Relaxed structures from a DFT study of these cases:
- an O vacancy with added H near the interface of orthorhombic Hf0.5Zr0.5O2(100) on amorphous SiO2
- an O vacancy near the interface of orthorhombic Hf0.5Zr0.5O2(100) on amorphous SiO2

They can include metastable forms and reference structures, such as a clean host or a free molecule. Learned potentials proposed many of the starting structures, and made any amorphous part.

A periodic cell (HHf25O173Si37Zr25, charge +2, net moment 1 μB), relaxed in r2SCAN:
261
Lattice="11.3069 0 0 0.0483 11.343 0 0 0 25.8547" pbc="T T T"
O 9.677 7.99 0.001
O 11.178 10.279 0.037
O 6.724 1.067 0.167
O 2.866 6.008 0.156
O 4.938 7.652 0.219
O 9.299 1.88 0.296
O 0.332 6.774 0.314
O 7.256 8.837 0.261
O 4.861 4.099 0.415
O 2.441 10.915 0.375
Zr 2.428 1.839 0.942
Zr 9.111 4.116 0.936
Hf 1.086 4.966 0.919
Hf 3.546 9.28 1.024
Zr 11.288 8.605 1.176
Zr 4.64 5.838 1.274
Zr 6.826 10.691 1.269
Hf 10.466 0.608 1.433
Hf 5.914 2.771 1.362
Hf 8.227 7.395 1.393
O 4.252 1.588 1.793
O 10.916 3.686 1.829
O 8.794 10.732 1.753
O 6.59 6.188 1.856
O 1.856 8.446 1.881
O 7.693 3.321 2.438
O 2.034 3.41 2.45
O 5.327 10.094 2.425
O 0.936 1.089 2.469
O 8.897 5.607 2.586
O 9.91 7.928 2.556
O 3.223 5.589 2.666
O 4.164 7.925 2.654
O 11.041 10.232 2.691
O 6.493 1.024 2.755
O 0.707 6.126 2.939
O 5.294 4.013 3.024
O 7.484 8.662 2.984
O 9.789 1.614 3.123
O 3.013 10.731 3.06
Zr 4.601 0.511 3.618
Zr 0.267 2.852 3.606
Zr 7.058 5.114 3.639
Zr 2.422 7.331 3.6
Zr 9.264 9.701 3.707
Hf 7.953 1.818 4.016
Hf 3.431 4.077 4.009
Hf 10.309 6.303 3.998
Hf 5.643 8.596 3.959
Hf 1.257 10.886 3.981
O 3.498 1.983 4.489
O 10.338 4.241 4.526
O 5.818 6.534 4.475
O 1.243 8.794 4.509
O 8.089 11.102 4.547
O 0.513 1.285 5.05
O 7.302 3.559 5.074
O 2.757 5.814 5.123
O 9.574 8.094 5.058
O 5.065 10.345 5.07
O 1.679 3.555 5.243
O 8.469 5.834 5.223
O 3.938 8.091 5.272
O 10.704 10.389 5.282
O 6.176 1.302 5.351
O 4.685 4.25 5.73
O 0.181 6.522 5.726
O 6.958 8.817 5.701
O 9.17 2.019 5.778
O 2.465 11.076 5.753
Zr 2.313 1.801 6.284
Zr 9.119 4.09 6.285
Zr 4.583 6.345 6.264
Zr 0.075 8.633 6.254
Zr 6.859 10.897 6.283
Hf 10.377 0.639 6.603
Hf 1.367 5.134 6.636
Hf 8.135 7.426 6.573
Hf 3.66 9.681 6.621
Hf 5.872 2.889 6.659
O 6.442 6.231 7.113
O 4.142 1.746 7.246
O 10.955 3.976 7.19
O 1.925 8.576 7.151
O 8.681 10.851 7.198
O 0.826 1.135 7.624
O 7.634 3.446 7.736
O 3.146 5.656 7.69
O 9.887 7.971 7.655
O 5.423 10.245 7.742
O 11.041 10.217 7.841
O 8.808 5.697 7.857
O 4.281 7.987 7.877
O 6.537 1.168 7.996
O 1.999 3.392 7.957
O 0.755 6.282 8.341
O 5.256 3.974 8.436
O 7.517 8.557 8.351
O 3.078 10.828 8.411
O 9.777 1.766 8.46
Zr 6.962 5.241 8.897
Zr 2.487 7.424 8.852
Zr 9.214 9.753 8.876
Zr 4.752 0.655 8.97
Zr 0.177 2.91 8.957
Hf 1.217 10.855 9.123
Hf 10.226 6.457 9.187
Hf 7.938 1.95 9.343
Hf 3.435 4.05 9.323
Hf 5.714 8.712 9.279
O 5.702 6.651 9.678
O 1.239 8.795 9.7
O 10.378 4.425 9.891
O 3.555 1.969 10.045
O 8.286 11.293 10.009
O 0.647 1.229 10.141
O 2.743 5.815 10.241
O 9.648 8.187 10.257
O 7.314 3.722 10.421
O 8.429 6.01 10.408
O 10.709 10.418 10.374
O 4.995 10.452 10.441
O 6.204 1.45 10.634
O 1.62 3.539 10.649
O 3.84 8.205 10.552
O 7.022 9.01 10.932
O 0.134 6.675 11.04
O 4.682 4.324 11.056
O 9.174 2.238 11.167
O 2.193 10.811 11.151
Zr 4.48 6.397 11.43
Zr 0.149 8.782 11.437
Zr 2.175 1.587 11.522
Zr 9.038 4.316 11.522
Hf 10.023 0.47 11.681
Zr 6.831 11.001 11.707
Hf 1.222 5.263 11.826
Hf 8.245 7.595 11.826
Hf 3.652 9.671 12.021
Hf 5.925 3.068 12.089
O 6.397 6.437 12.145
O 10.867 4.021 12.545
O 0.277 1.5 12.647
O 8.529 11.146 12.653
O 2.981 5.898 12.795
O 9.896 8.241 12.851
O 3.448 0.808 12.994
O 8.777 5.86 13.006
O 11.045 10.347 12.976
O 6.104 1.295 13.137
O 4.619 7.838 13.113
O 7.426 3.871 13.233
O 5.254 10.386 13.171
O 1.894 3.276 13.286
Si 0.271 2.897 13.445
O 4.496 3.354 13.532
O 7.302 8.357 13.507
Si 6.105 7.322 13.55
Si 4.844 0.521 13.814
O 0.804 5.908 13.764
Si 10.318 9.301 14.017
O 2.579 9.867 14.104
Si 7.791 5.216 14.159
H 2.272 10.787 14.155
Si 2.289 6.125 14.303
Si 3.165 3.492 14.396
O 6.461 6.102 14.6
O 0.291 8.638 14.766
O 11.026 2.699 14.896
O 2.924 4.9 15.144
O 2.604 7.477 15.123
O 9.217 9.626 15.14
Si 1.81 8.863 15.215
O 4.762 0.677 15.43
O 2.859 2.338 15.488
O 8.659 5.019 15.496
O 0.403 0.295 15.961
Si 11.069 1.765 16.218
Si 4.109 1.843 16.402
O 9.525 7.366 16.443
O 5.054 3.168 16.532
O 9.528 1.528 16.623
Si 9.209 8.951 16.642
Si 9.406 5.778 16.737
O 1.778 9.549 16.672
O 10.802 5.002 17.024
Si 0.549 10.514 17.163
O 0.558 2.632 17.32
O 7.503 3.061 17.292
O 7.792 9.16 17.43
O 10.469 9.686 17.379
Si 6.053 3.583 17.751
O 3.676 1.396 17.893
Si 8.695 2.155 17.864
Si 11.084 3.816 18.118
O 6.115 5.157 18.141
O 8.65 5.578 18.13
O 0.886 11.338 18.502
O 8.056 0.94 18.694
O 9.735 3.093 18.691
Si 7.08 8.919 18.908
O 5.572 2.743 19.041
Si 7.344 5.811 19.02
O 5.467 9.069 19.185
O 0.671 4.345 19.321
O 7.317 7.384 19.297
Si 4.266 1.847 19.365
O 1.295 6.909 19.684
O 7.81 9.95 19.914
Si 8.449 0.062 19.99
Si 0.324 10.953 19.981
O 0.56 9.374 20.058
O 10.079 11.265 20.062
O 4.726 0.531 20.15
O 3.3 2.66 20.395
O 7.477 5.057 20.432
Si 1.168 5.443 20.367
O 3.089 8.746 20.418
Si 1.557 8.241 20.575
Si 4.697 8.796 20.614
O 2.631 5.097 20.926
O 1.003 0.439 21.136
O 5.087 4.361 21.198
O 7.992 0.872 21.282
O 5.196 7.436 21.345
Si 3.576 3.911 21.43
O 0.176 5.531 21.648
Si 4.701 0.156 21.733
Si 6.587 4.609 21.704
O 5.086 9.93 21.71
O 1.074 7.946 22.099
O 7.225 3.251 22.275
O 3.271 0.406 22.382
Si 7.243 1.655 22.442
Si 1.701 0.649 22.563
O 5.751 1.054 22.569
O 6.499 5.761 22.844
Si 0.446 6.623 22.82
Si 5.468 7.012 22.888
O 3.389 3.675 23.031
O 1.406 2.129 23.152
O 4.087 6.676 23.649
O 10.395 6.775 23.677
O 6.176 8.211 23.745
O 1.224 10.921 23.674
O 8.098 1.39 23.797
O 1.603 6.197 23.855
Si 2.519 2.85 24.123
Si 2.818 6.933 24.649
O 3.317 1.733 24.968
O 2.647 8.465 25.156
Si 5.883 8.675 25.243
Si 7.924 1.9 25.289
Si 10.183 6.444 25.261
Si 1.134 11.104 25.258
O 1.874 3.582 25.48
O 10.678 4.79 25.513
O 5.207 10.1 25.635
O 7.43 3.403 25.651
O 0.592 1.229 25.792
O 8.636 5.898 25.818

A periodic cell (HHf25O173Si37Zr25, charge +2, net moment 1 μB), relaxed in r2SCAN:
261
Lattice="11.3069 0 0 0.0483 11.343 0 0 0 25.8547" pbc="T T T"
O 9.671 7.99 0.002
O 11.176 10.276 0.028
O 6.72 1.065 0.163
O 2.86 6.004 0.164
O 4.93 7.649 0.221
O 9.294 1.879 0.292
O 0.322 6.769 0.321
O 7.249 8.831 0.258
O 4.856 4.098 0.414
O 2.436 10.913 0.372
Zr 2.424 1.836 0.938
Zr 9.105 4.114 0.934
Hf 1.078 4.959 0.914
Hf 3.541 9.282 1.031
Zr 11.286 8.605 1.172
Zr 4.637 5.835 1.277
Zr 6.823 10.688 1.263
Hf 10.464 0.605 1.426
Hf 5.91 2.768 1.36
Hf 8.224 7.394 1.395
O 8.791 10.727 1.747
O 4.25 1.583 1.786
O 10.91 3.686 1.826
O 6.585 6.188 1.859
O 1.851 8.442 1.885
O 7.689 3.319 2.435
O 2.03 3.411 2.445
O 5.326 10.089 2.421
O 0.933 1.088 2.461
O 8.892 5.606 2.589
O 9.91 7.925 2.556
O 3.226 5.588 2.674
O 4.16 7.925 2.66
O 11.04 10.23 2.686
O 6.49 1.021 2.75
O 0.706 6.121 2.947
O 5.292 4.009 3.024
O 7.482 8.658 2.985
O 3.011 10.726 3.048
O 9.786 1.611 3.116
Zr 4.599 0.506 3.613
Zr 0.264 2.851 3.602
Zr 7.054 5.112 3.64
Zr 2.417 7.326 3.602
Zr 9.263 9.698 3.705
Hf 7.951 1.815 4.01
Hf 3.428 4.075 4.011
Hf 10.306 6.3 4.001
Hf 5.642 8.591 3.959
Hf 1.255 10.883 3.975
O 3.494 1.98 4.479
O 10.332 4.238 4.524
O 5.818 6.53 4.482
O 1.244 8.792 4.512
O 8.089 11.1 4.542
O 0.511 1.281 5.039
O 7.299 3.557 5.072
O 2.754 5.813 5.131
O 9.572 8.092 5.06
O 5.063 10.34 5.061
O 1.675 3.555 5.241
O 8.465 5.832 5.232
O 6.174 1.299 5.345
O 3.942 8.085 5.283
O 10.704 10.384 5.272
O 4.683 4.25 5.732
O 0.177 6.519 5.733
O 6.958 8.813 5.702
O 2.466 11.073 5.744
O 9.165 2.018 5.772
Zr 2.315 1.797 6.277
Zr 9.115 4.088 6.285
Zr 4.579 6.342 6.27
Zr 0.074 8.63 6.254
Zr 6.854 10.893 6.28
Hf 10.368 0.632 6.59
Hf 1.368 5.133 6.641
Hf 8.131 7.427 6.58
Hf 3.657 9.678 6.621
Hf 5.872 2.883 6.654
O 6.436 6.238 7.13
O 4.142 1.751 7.232
O 10.95 3.979 7.187
O 1.924 8.565 7.156
O 8.676 10.844 7.194
O 0.816 1.134 7.607
O 7.63 3.45 7.738
O 3.148 5.654 7.701
O 9.884 7.968 7.66
O 5.418 10.24 7.724
O 11.034 10.213 7.827
O 1.997 3.388 7.945
O 8.806 5.697 7.87
O 4.275 7.99 7.904
O 6.534 1.167 7.993
O 9.765 1.769 8.447
O 5.262 3.974 8.44
O 0.757 6.276 8.36
O 7.509 8.557 8.367
O 3.072 10.828 8.398
Zr 0.171 2.894 8.938
Zr 6.959 5.245 8.905
Zr 2.488 7.429 8.872
Zr 9.209 9.75 8.877
Zr 4.751 0.64 8.97
Hf 1.21 10.849 9.107
Hf 10.224 6.461 9.191
Hf 7.929 1.95 9.34
Hf 3.447 4.032 9.307
Hf 5.703 8.719 9.303
O 5.687 6.641 9.715
O 1.22 8.789 9.688
O 10.403 4.428 9.903
O 3.539 1.964 10.015
O 8.278 11.297 10
O 0.639 1.22 10.119
O 2.736 5.793 10.252
O 9.653 8.182 10.268
O 7.31 3.726 10.427
O 8.435 6.007 10.42
O 10.701 10.425 10.357
O 5.042 10.452 10.392
O 6.197 1.462 10.64
O 1.612 3.525 10.617
O 3.827 8.19 10.614
O 7.026 8.987 10.962
O 4.656 4.309 11.073
O 0.129 6.651 11.084
O 2.187 10.805 11.128
O 9.184 2.248 11.155
Zr 0.148 8.8 11.441
Zr 2.181 1.539 11.511
Zr 9.044 4.311 11.516
Zr 4.488 6.385 11.457
Hf 10.009 0.469 11.668
Hf 1.237 5.203 11.729
Zr 6.803 10.997 11.701
Hf 8.25 7.588 11.845
Hf 5.932 3.057 12.099
Hf 3.557 9.654 12.139
O 6.421 6.382 12.165
O 0.282 1.518 12.626
O 10.891 4.054 12.562
O 8.514 11.142 12.634
O 2.84 5.951 12.808
O 3.505 0.887 12.928
O 9.915 8.22 12.88
O 8.819 5.839 13.029
O 11.019 10.365 12.955
O 6.112 1.29 13.152
O 7.473 3.833 13.23
O 4.63 7.713 13.194
O 5.249 10.378 13.16
O 1.895 3.34 13.282
Si 0.285 2.898 13.44
O 7.313 8.299 13.545
O 4.524 3.412 13.551
Si 6.133 7.243 13.587
Si 4.837 0.513 13.809
O 0.773 5.935 13.936
O 2.631 9.74 13.909
Si 10.343 9.319 14.019
Si 7.836 5.164 14.17
H 11.327 6.42 14.294
Si 3.179 3.503 14.389
Si 2.357 6.179 14.375
O 6.506 6.026 14.632
O 0.337 8.632 14.717
O 11.033 2.725 14.891
Si 1.894 8.96 15.092
O 2.949 4.913 15.15
O 2.585 7.487 15.231
O 9.25 9.626 15.153
O 4.747 0.69 15.422
O 2.844 2.354 15.47
O 8.727 4.978 15.495
O 0.322 0.315 15.959
Si 11.024 1.784 16.214
Si 4.085 1.848 16.392
O 9.558 7.343 16.404
O 5.019 3.184 16.534
O 9.47 1.597 16.597
Si 9.259 8.934 16.647
O 1.844 9.649 16.554
Si 9.406 5.767 16.757
O 10.808 5.015 17.069
Si 0.594 10.521 17.121
O 0.522 2.624 17.333
O 7.465 3.111 17.301
O 10.544 9.638 17.366
O 7.848 9.13 17.452
Si 6.008 3.614 17.756
O 3.648 1.406 17.883
Si 8.652 2.193 17.86
Si 11.069 3.807 18.147
O 8.612 5.6 18.123
O 6.074 5.188 18.157
O 0.952 11.298 18.486
O 8.014 0.971 18.683
O 9.699 3.113 18.702
Si 7.099 8.921 18.921
O 5.535 2.762 19.039
Si 7.316 5.823 19.034
O 5.479 9.063 19.176
O 7.325 7.391 19.343
Si 4.237 1.853 19.356
O 0.662 4.317 19.351
O 1.263 6.898 19.682
O 7.809 9.979 19.913
Si 0.333 10.947 19.949
Si 8.457 0.089 19.964
O 10.089 11.295 19.951
O 4.711 0.534 20.129
O 0.531 9.367 20.082
O 3.274 2.66 20.394
O 7.461 5.044 20.429
Si 1.157 5.436 20.378
O 3.077 8.73 20.378
Si 1.544 8.233 20.568
Si 4.684 8.787 20.593
O 2.629 5.106 20.924
O 0.981 0.433 21.128
O 5.076 4.348 21.204
O 8.05 0.892 21.279
O 5.176 7.431 21.339
Si 3.561 3.908 21.429
Si 4.693 0.153 21.71
Si 6.575 4.602 21.707
O 0.172 5.52 21.663
O 5.057 9.924 21.689
O 1.092 7.93 22.1
O 7.219 3.246 22.279
O 3.266 0.424 22.363
Si 7.257 1.649 22.43
Si 1.692 0.647 22.549
O 5.77 1.029 22.533
O 6.487 5.761 22.839
Si 0.447 6.619 22.828
Si 5.453 7.012 22.883
O 3.37 3.674 23.029
O 1.391 2.124 23.143
O 4.076 6.674 23.651
O 10.393 6.781 23.68
O 6.162 8.212 23.74
O 1.231 10.916 23.666
O 8.095 1.383 23.795
O 1.595 6.189 23.87
Si 2.503 2.844 24.117
Si 2.812 6.931 24.657
O 3.305 1.729 24.959
O 2.637 8.462 25.163
Si 5.873 8.671 25.242
Si 7.919 1.898 25.285
Si 10.177 6.443 25.262
Si 1.133 11.101 25.25
O 1.864 3.577 25.476
O 10.67 4.788 25.508
O 7.426 3.401 25.647
O 5.2 10.097 25.634
O 0.588 1.226 25.784
O 8.63 5.898 25.819

A periodic cell (HHf25O173Si37Zr25, charge +2, net moment 1 μB), relaxed in r2SCAN:
261
Lattice="11.3069 0 0 0.0483 11.343 0 0 0 25.8547" pbc="T T T"
O 11.174 10.277 0.019
O 6.721 1.066 0.153
O 2.857 6.005 0.156
O 4.928 7.651 0.213
O 9.293 1.884 0.296
O 0.32 6.77 0.313
O 7.246 8.831 0.252
O 4.852 4.096 0.413
O 2.434 10.915 0.362
Zr 2.423 1.836 0.931
Zr 9.104 4.116 0.932
Hf 1.075 4.961 0.91
Hf 3.539 9.284 1.023
Zr 11.283 8.606 1.162
Zr 4.633 5.838 1.268
Zr 6.822 10.689 1.254
Hf 10.462 0.605 1.42
Hf 5.908 2.767 1.355
Hf 8.221 7.393 1.387
O 8.79 10.726 1.739
O 4.249 1.579 1.776
O 10.91 3.686 1.823
O 6.583 6.185 1.853
O 1.849 8.441 1.877
O 7.688 3.317 2.433
O 2.029 3.408 2.441
O 5.324 10.085 2.409
O 0.932 1.086 2.456
O 9.909 7.923 2.547
O 8.891 5.604 2.58
O 4.157 7.92 2.649
O 6.488 1.018 2.743
O 3.226 5.584 2.667
O 11.038 10.227 2.678
O 0.705 6.117 2.938
O 5.291 4 3.024
O 7.481 8.654 2.978
O 3.009 10.72 3.036
O 9.786 1.608 3.113
Zr 4.596 0.502 3.603
Zr 0.262 2.847 3.596
Zr 7.051 5.107 3.634
Zr 2.415 7.322 3.592
Zr 9.261 9.695 3.696
Hf 5.64 8.585 3.948
Hf 7.949 1.812 4.006
Hf 3.426 4.069 4.004
Hf 10.304 6.298 3.991
Hf 1.254 10.879 3.966
O 3.488 1.973 4.467
O 10.33 4.235 4.518
O 5.811 6.523 4.474
O 1.244 8.788 4.505
O 8.085 11.094 4.532
O 0.509 1.276 5.036
O 5.061 10.334 5.046
O 7.297 3.553 5.071
O 2.749 5.807 5.123
O 9.57 8.088 5.051
O 1.674 3.548 5.238
O 8.461 5.829 5.216
O 6.174 1.296 5.339
O 3.935 8.079 5.269
O 10.704 10.38 5.268
O 4.677 4.242 5.734
O 0.173 6.515 5.724
O 6.955 8.807 5.69
O 2.462 11.067 5.733
O 9.166 2.011 5.769
Zr 0.075 8.626 6.247
Zr 2.312 1.79 6.27
Zr 9.114 4.082 6.274
Zr 4.568 6.336 6.263
Zr 6.852 10.885 6.27
Hf 10.377 0.627 6.586
Hf 1.361 5.13 6.634
Hf 8.132 7.422 6.564
Hf 3.65 9.668 6.606
Hf 5.863 2.873 6.653
O 6.431 6.232 7.116
O 4.14 1.736 7.208
O 10.949 3.968 7.181
O 1.919 8.552 7.152
O 8.68 10.835 7.18
O 0.823 1.134 7.613
O 9.884 7.965 7.648
O 7.626 3.437 7.736
O 3.138 5.648 7.698
O 5.41 10.224 7.697
O 8.798 5.691 7.841
O 11.048 10.213 7.831
O 4.27 7.976 7.888
O 6.527 1.152 7.986
O 1.991 3.39 7.951
O 0.75 6.275 8.348
O 9.768 1.75 8.441
O 7.51 8.548 8.356
O 3.064 10.814 8.382
O 5.249 3.963 8.46
Zr 0.173 2.894 8.947
Zr 6.952 5.241 8.878
Zr 2.481 7.424 8.869
Zr 9.217 9.744 8.863
Zr 4.732 0.619 8.951
Hf 1.214 10.857 9.129
Hf 10.214 6.445 9.174
Hf 7.943 1.923 9.313
Hf 3.416 4.033 9.314
Hf 5.702 8.699 9.278
O 5.676 6.607 9.699
O 1.254 8.813 9.721
O 10.344 4.397 9.86
O 3.522 1.964 9.964
O 8.269 11.277 9.977
O 0.61 1.22 10.137
O 2.744 5.798 10.263
O 9.63 8.172 10.251
O 5.065 10.427 10.347
O 7.282 3.705 10.43
O 8.414 5.992 10.401
O 10.707 10.403 10.362
O 6.19 1.434 10.625
O 1.602 3.538 10.647
O 3.827 8.172 10.576
O 0.096 6.643 11.018
O 7.011 8.975 10.966
O 9.152 2.231 11.155
O 4.602 4.235 11.161
O 2.297 10.887 11.151
Zr 0.11 8.753 11.448
Zr 2.189 1.607 11.508
Zr 9.05 4.303 11.502
Zr 4.463 6.382 11.452
Hf 10.029 0.461 11.667
Zr 6.805 10.972 11.685
Hf 1.229 5.282 11.832
Hf 8.24 7.575 11.835
Hf 5.979 3.027 11.975
Hf 3.551 9.59 12.125
O 6.391 6.396 12.151
O 10.867 4.029 12.53
O 0.287 1.514 12.639
O 8.508 11.136 12.609
O 2.98 5.883 12.862
O 9.872 8.236 12.87
O 11.002 10.354 12.935
O 3.598 1.291 12.958
O 8.784 5.837 12.999
O 4.634 7.81 13.128
O 5.151 10.514 13.099
O 6.17 1.367 13.177
O 7.412 3.851 13.222
O 1.878 3.34 13.321
Si 0.253 2.902 13.439
Si 6.102 7.268 13.562
O 7.298 8.299 13.553
O 0.751 5.995 13.718
Si 4.847 0.646 13.792
O 4.545 3.638 13.868
O 2.614 9.802 13.876
Si 10.324 9.317 14.019
Si 7.81 5.181 14.144
Si 2.211 6.195 14.331
Si 3.005 3.555 14.531
H 5.089 4.188 14.462
O 6.425 6.005 14.591
O 0.323 8.698 14.73
O 11.003 2.733 14.89
O 2.574 7.515 15.146
Si 1.886 8.985 15.057
O 9.224 9.642 15.145
O 2.72 4.952 15.254
O 4.752 0.761 15.413
O 8.665 5.011 15.488
O 2.788 2.355 15.562
O 0.311 0.328 15.95
Si 10.999 1.787 16.213
Si 4.076 1.863 16.43
O 9.529 7.368 16.415
O 1.864 9.674 16.528
O 9.445 1.597 16.594
O 4.98 3.231 16.57
Si 9.252 8.957 16.643
Si 9.398 5.79 16.73
O 10.784 5.012 17.041
Si 0.603 10.525 17.1
O 0.492 2.626 17.334
O 7.436 3.108 17.291
O 10.546 9.653 17.355
O 7.846 9.166 17.459
Si 6.002 3.635 17.784
O 3.678 1.391 17.915
Si 8.631 2.199 17.857
Si 11.041 3.821 18.132
O 8.608 5.604 18.105
O 6.073 5.209 18.171
O 0.967 11.296 18.47
O 7.997 0.981 18.689
O 9.672 3.126 18.694
Si 7.107 8.939 18.927
Si 7.331 5.841 19.034
O 5.542 2.776 19.064
O 5.487 9.073 19.185
O 0.637 4.333 19.336
O 7.344 7.408 19.345
Si 4.258 1.851 19.387
O 1.261 6.906 19.677
O 7.818 9.99 19.928
Si 0.341 10.957 19.932
O 10.099 11.319 19.931
Si 8.464 0.101 19.964
O 0.529 9.377 20.08
O 4.747 0.539 20.156
O 3.283 2.654 20.413
O 7.465 5.053 20.428
Si 1.145 5.442 20.365
O 3.077 8.734 20.376
Si 1.542 8.24 20.562
Si 4.684 8.788 20.595
O 2.615 5.099 20.911
O 0.995 0.439 21.113
O 5.069 4.371 21.202
O 8.065 0.904 21.282
O 5.176 7.428 21.333
Si 3.558 3.919 21.432
Si 4.706 0.146 21.734
Si 6.573 4.609 21.702
O 0.164 5.528 21.654
O 5.052 9.915 21.704
O 1.089 7.936 22.095
O 7.202 3.246 22.27
O 3.274 0.428 22.368
Si 7.265 1.651 22.433
Si 1.697 0.652 22.539
O 5.79 1.009 22.562
O 6.49 5.763 22.839
Si 0.444 6.624 22.819
Si 5.454 7.012 22.878
O 3.37 3.689 23.032
O 1.395 2.13 23.134
O 4.075 6.676 23.645
O 10.391 6.782 23.673
O 6.162 8.212 23.734
O 1.228 10.923 23.655
O 8.115 1.4 23.794
O 1.593 6.191 23.86
Si 2.502 2.849 24.113
Si 2.809 6.933 24.648
O 3.305 1.733 24.954
O 2.634 8.463 25.155
Si 5.872 8.672 25.235
Si 1.13 11.103 25.24
Si 7.922 1.903 25.284
Si 10.174 6.443 25.254
O 1.861 3.578 25.473
O 10.668 4.788 25.504
O 7.423 3.404 25.647
O 5.199 10.099 25.624
O 0.586 1.227 25.778
O 8.628 5.898 25.811
O 9.669 7.99 25.849
